Relaxed structures: P6/mmm LaGa2(0001) on P63/mcm Ti5Si3(0001)

3 cells of LaGa2(0001) on 1 of Ti5Si3(0001), with [01-10] along [11-20]; the film is strained by +0.3% and +0.3% in the plane and −0.3% along its normal. The learned potential PET-MAD placed the film on the substrate, for up to three pairs of terminations. DFT then relaxed up to 6 Å on each side of the interface, with the rest of the substrate held and the rest of the film rigid, and the same atoms of each slab alone.

The strained slab of P6/mmm LaGa2(0001) alone (18 Ga and 9 La atoms), relaxed in r2SCAN+rVV10:
27
Lattice="7.44 0 0 -3.72 6.4432 0 0 0 24" pbc="T T F"
Ga 2.477 0.004 6.645
Ga 4.957 0.004 6.644
Ga -1.243 2.152 6.645
Ga 1.237 2.152 6.644
Ga 2.477 4.3 6.645
Ga 4.957 4.299 6.644
La 7.437 0.004 8.54
La 3.717 2.152 8.54
La -0.003 4.3 8.54
Ga 2.476 0.004 10.852
Ga 4.956 0.004 10.852
Ga 1.236 2.151 10.852
Ga 6.196 2.151 10.852
Ga 2.476 4.299 10.852
Ga 4.956 4.299 10.852
La 0.002 0.004 12.988
La 3.722 2.152 12.988
La 0.002 4.3 12.988
Ga 2.477 0 15.291
Ga 4.956 0 15.33
Ga 1.236 2.147 15.33
Ga 6.197 2.147 15.291
Ga 2.477 4.295 15.291
Ga 4.956 4.295 15.33
La 7.435 0.005 17.223
La 3.715 2.153 17.223
La -0.005 4.3 17.223

The interface (18 Ga, 9 La, 15 Si and 25 Ti atoms), relaxed in r2SCAN+rVV10:
67
Lattice="7.44 0 0 -3.72 6.4432 0 0 0 38.4" pbc="T T F"
Ti 3.716 2.153 6.859
Si 2.938 0.02 8.012
Si 5.954 2.535 8.013
Si 2.268 3.892 8.017
Ti 5.614 0.019 8.245
Ti 0.928 1.572 8.245
Ti 4.617 4.86 8.246
Ti -0.003 4.296 9.19
Ti 3.721 2.148 9.342
Ti 1.859 0.005 10.607
Ti 6.507 1.605 10.606
Si 1.445 2.544 10.631
Si -2.24 3.919 10.632
Ti 2.797 4.831 10.607
Si 0.795 6.422 10.632
Ti 3.719 2.148 11.88
Ti -0.001 4.295 11.883
Si 2.918 0 13.156
Ti 5.58 0 13.156
Ti 0.93 1.611 13.156
Si -1.459 2.527 13.156
Si 2.261 3.916 13.156
Ti -2.79 4.832 13.156
Ti 3.72 2.148 14.435
Ti 0 4.295 14.438
Ti 1.84 0.005 15.677
Ti 6.516 1.592 15.68
Si 1.458 2.542 15.717
Si -2.248 3.91 15.716
Ti 2.804 4.847 15.677
Si 0.79 6.435 15.717
Ti 3.722 2.148 16.978
Ti -0.002 4.295 17.044
Si -1.498 2.599 18.134
Si 2.219 3.849 18.128
Si -0.722 6.441 18.131
Ti 5.638 0.015 18.235
Ti 0.914 1.555 18.236
Ti 4.607 4.877 18.232
Ti 3.72 2.148 19.528
Ga -1.098 2.018 20.509
Ga 2.519 4.484 20.504
Ga -1.424 6.385 20.507
Ga 4.846 0.036 21.005
Ga 1.329 2.229 21.008
Ga 4.985 4.179 21.004
La 0 0.001 22.936
La 3.722 2.147 22.985
La 0 4.295 22.953
Ga 1.238 2.147 25.222
Ga 6.198 2.147 25.222
Ga 2.478 4.295 25.222
Ga 4.958 4.295 25.222
Ga -1.242 6.442 25.222
Ga 1.238 6.442 25.222
La 0.005 0 27.358
La 3.725 2.148 27.358
La 0.005 4.295 27.358
Ga 1.238 2.143 29.7
Ga 6.199 2.143 29.661
Ga 2.479 4.291 29.661
Ga 4.958 4.291 29.7
Ga -1.241 6.439 29.661
Ga 1.238 6.438 29.7
La 7.438 0 31.593
La 3.718 2.148 31.593
La -0.002 4.296 31.593

The interface (18 Ga, 9 La, 15 Si and 25 Ti atoms), relaxed in r2SCAN+rVV10:
67
Lattice="7.44 0 0 -3.72 6.4432 0 0 0 38.4" pbc="T T F"
Ti 3.717 2.154 7.044
Ti -0.004 4.294 7.043
Si 2.938 0.001 8.217
Si -1.47 2.546 8.223
Si 2.251 3.902 8.22
Ti 5.593 0.002 8.463
Ti 0.925 1.598 8.462
Ti -2.797 4.849 8.462
Ti 3.72 2.147 9.54
Ti -0.001 4.296 9.54
Ti -0.928 1.607 10.842
Ti 2.793 4.834 10.842
Ti -1.861 6.441 10.841
Si 1.461 2.529 10.882
Si -2.259 3.912 10.882
Si 0.801 6.442 10.883
Ti 3.72 2.148 12.119
Ti -0.001 4.295 12.118
Si 2.918 0 13.397
Ti 5.58 0 13.397
Ti 0.93 1.611 13.397
Si -1.459 2.527 13.397
Si 2.261 3.916 13.397
Ti -2.79 4.832 13.397
Ti 3.72 2.147 14.675
Ti 0.001 4.295 14.675
Si 1.467 2.539 15.924
Si -2.253 3.902 15.923
Si 0.788 6.442 15.923
Ti -0.933 1.616 15.968
Ti 2.789 4.828 15.967
Ti -1.852 6.442 15.969
Ti 3.722 2.143 17.319
Ti -0.001 4.294 17.32
Ti 0.915 1.582 18.282
Ti 4.635 4.855 18.283
Ti 1.891 6.44 18.283
Si -1.447 2.505 18.59
Si 2.272 3.931 18.588
Si -0.825 6.44 18.593
La 3.721 2.145 20.756
La 0.005 4.29 20.756
La -3.712 6.442 20.916
Ga 1.254 2.16 22.886
Ga -2.466 4.275 22.882
Ga 1.226 6.439 22.881
Ga -1.233 2.137 23.142
Ga 2.489 4.299 23.145
Ga -1.243 6.439 23.143
La 3.725 2.143 25.231
La 0.008 4.29 25.233
La -3.714 6.439 25.248
Ga -1.238 2.142 27.46
Ga 1.242 2.142 27.46
Ga 2.482 4.29 27.46
Ga 4.962 4.29 27.46
Ga -1.238 6.438 27.46
Ga 1.242 6.438 27.46
La 3.728 2.143 29.624
La 0.008 4.29 29.624
La -3.712 6.438 29.624
Ga 1.244 2.134 31.504
Ga 6.202 2.134 31.505
Ga 2.482 4.282 31.505
Ga 4.964 4.282 31.504
Ga -1.238 6.429 31.505
Ga 1.244 6.429 31.504

The strained slab of P6/mmm LaGa2(0001) alone (18 Ga and 9 La atoms), relaxed in r2SCAN+rVV10:
27
Lattice="7.44 0 0 -3.72 6.4432 0 0 0 24" pbc="T T F"
La 3.732 2.138 6.677
La 0.011 4.287 6.677
La -3.709 6.433 6.677
Ga -1.228 2.138 8.609
Ga 2.491 4.285 8.609
Ga -1.228 6.434 8.608
Ga 1.252 2.139 8.758
Ga -2.468 4.287 8.758
Ga 1.252 6.435 8.758
La 3.731 2.137 10.98
La 0.011 4.285 10.98
La -3.708 6.433 10.98
Ga -1.23 2.138 13.165
Ga 1.25 2.138 13.165
Ga -2.47 4.285 13.165
Ga 2.49 4.285 13.165
Ga -1.229 6.433 13.165
Ga 1.25 6.433 13.165
La 3.736 2.138 15.329
La 0.016 4.285 15.329
La -3.704 6.433 15.329
Ga -1.23 2.129 17.21
Ga 1.252 2.129 17.209
Ga -2.468 4.277 17.209
Ga 2.49 4.277 17.21
Ga -1.23 6.425 17.21
Ga 1.252 6.425 17.209
